Relaxed structures: P21/m TaSe3(10-1) on P42/nmc HfO2(101)

1 cell of TaSe3(10-1) on 2 of HfO2(101), with [010] along [010]; the film is strained by +2.6% and +1.4% in the plane and −1.4% along its normal. The learned potential PET-MAD placed the film on the substrate, for up to three pairs of terminations. DFT then relaxed up to 6 Å on each side of the interface, with the rest of the substrate held and the rest of the film rigid, and the same atoms of each slab alone.

The interface (28 Hf, 56 O, 24 Se and 8 Ta atoms), relaxed in r2SCAN+rVV10:
116
Lattice="3.5642 0 0 0 12.53 0 0 0 50.4" pbc="T T F"
O 1.766 5.683 7.011
O 1.766 11.947 7.011
O 0 2.238 7.214
O 0 8.503 7.214
Hf 1.776 1.302 7.845
Hf 1.776 7.567 7.845
Hf 0.012 4.524 7.942
Hf 0.012 10.789 7.942
O 1.786 3.644 8.526
O 1.786 9.909 8.526
O 3.558 0.114 8.771
O 3.558 6.379 8.771
O 1.778 1.509 9.913
O 1.778 7.774 9.913
O 0.002 4.261 10.175
O 0.002 10.527 10.175
Hf 0.001 0.277 10.815
Hf 1.781 3.38 10.771
Hf 0.001 6.542 10.815
Hf 1.781 9.645 10.771
O 1.782 5.679 11.398
O 1.782 11.944 11.398
O 0 2.149 11.665
O 0 8.414 11.665
O 1.782 3.565 12.855
O 1.782 9.83 12.855
O 0 0.022 13.139
O 0 6.287 13.139
Hf 0 2.3 13.73
Hf 1.782 5.433 13.73
Hf 0 8.565 13.73
Hf 1.782 11.698 13.73
O 1.782 1.446 14.321
O 1.782 7.712 14.321
O 0 4.168 14.605
O 0 10.433 14.605
O 1.782 5.593 15.787
O 1.782 11.858 15.787
O 0 2.05 16.071
O 0 8.315 16.071
Hf 1.782 1.196 16.661
Hf 0 4.328 16.661
Hf 1.782 7.461 16.661
Hf 0 10.593 16.661
O 1.782 3.474 17.252
O 1.782 9.739 17.252
O 0 6.196 17.536
O 0 12.461 17.536
O 1.782 1.356 18.718
O 1.782 7.621 18.718
O 0 4.077 19.002
O 0 10.342 19.002
Hf 0 0.091 19.593
Hf 1.782 3.223 19.593
Hf 0 6.356 19.593
Hf 1.782 9.488 19.593
O 1.782 5.502 20.183
O 1.782 11.767 20.183
O 0 1.959 20.468
O 0 8.224 20.468
O 1.807 3.378 21.651
O 1.756 9.64 21.661
O 3.543 6.12 21.934
O 0.024 12.37 21.935
Hf 0.076 2.127 22.536
Hf 1.758 5.251 22.509
Hf 1.81 11.513 22.523
Hf 3.492 8.396 22.552
O 1.855 1.265 23.136
O 1.712 7.529 23.159
O 0.07 4.002 23.39
O 3.488 10.262 23.429
O 1.884 5.395 24.551
O 1.68 11.701 24.558
O 0.091 1.872 24.794
O 3.473 8.11 24.846
Hf 1.935 1.029 25.401
Hf 0.091 4.177 25.438
Hf 1.634 7.257 25.413
Hf 3.461 10.503 25.487
O 1.873 3.234 26.096
O 1.678 9.577 26.092
O 0.186 5.994 26.325
O 3.38 12.353 26.361
Se 2.025 7.587 28.523
Se 2.031 5.05 28.966
Se 2.029 2.381 29.617
Ta 0.244 6.606 30.169
Se 0.245 9.385 30.56
Se 2.027 12.193 30.627
Ta 0.245 1.49 31.363
Se 0.247 4.368 31.747
Se 2.03 7.085 32.074
Ta 2.027 9.995 32.453
Se 0.245 11.835 33.184
Se 2.028 2.105 33.255
Ta 2.029 4.835 33.64
Se 0.246 9.074 34.169
Se 0.246 6.355 34.907
Se 0.248 3.945 35.352
Se 2.029 0.654 36.514
Se 2.031 10.784 36.965
Se 2.029 8.047 37.702
Ta 0.247 12.304 38.233
Se 0.246 2.501 38.621
Se 2.029 5.296 38.679
Ta 0.249 7.139 39.404
Se 0.247 10.049 39.787
Se 2.028 0.239 40.132
Ta 2.028 3.14 40.505
Se 0.246 4.984 41.211
Se 2.026 7.765 41.301
Ta 2.029 10.517 41.682
Se 0.245 2.254 42.216
Se 0.248 12.047 42.964
Se 0.247 9.608 43.396

The strained slab of P21/m TaSe3(10-1) alone (24 Se and 8 Ta atoms), relaxed in r2SCAN+rVV10:
32
Lattice="3.5642 0 0 0 12.53 0 0 0 28" pbc="T T F"
Se 2.032 7.576 6.567
Se 2.032 5.051 6.995
Se 2.032 2.387 7.71
Ta 0.25 6.618 8.221
Se 0.249 9.383 8.621
Se 2.032 12.194 8.718
Ta 0.25 1.495 9.445
Se 0.25 4.377 9.812
Se 2.032 7.086 10.133
Ta 2.031 9.994 10.521
Se 2.032 2.113 11.333
Se 0.249 11.833 11.261
Ta 2.032 4.841 11.708
Se 0.249 9.079 12.237
Se 0.249 6.36 12.974
Se 0.251 3.951 13.42
Se 2.032 0.66 14.582
Se 2.034 10.789 15.032
Se 2.032 8.052 15.77
Ta 0.251 12.309 16.301
Se 0.249 2.506 16.689
Se 2.032 5.302 16.746
Ta 0.252 7.145 17.472
Se 0.25 10.055 17.855
Se 2.031 0.244 18.2
Ta 2.031 3.145 18.573
Se 0.249 4.99 19.279
Se 2.03 7.77 19.369
Ta 2.032 10.523 19.75
Se 0.248 2.259 20.284
Se 0.251 12.053 21.032
Se 0.25 9.613 21.464
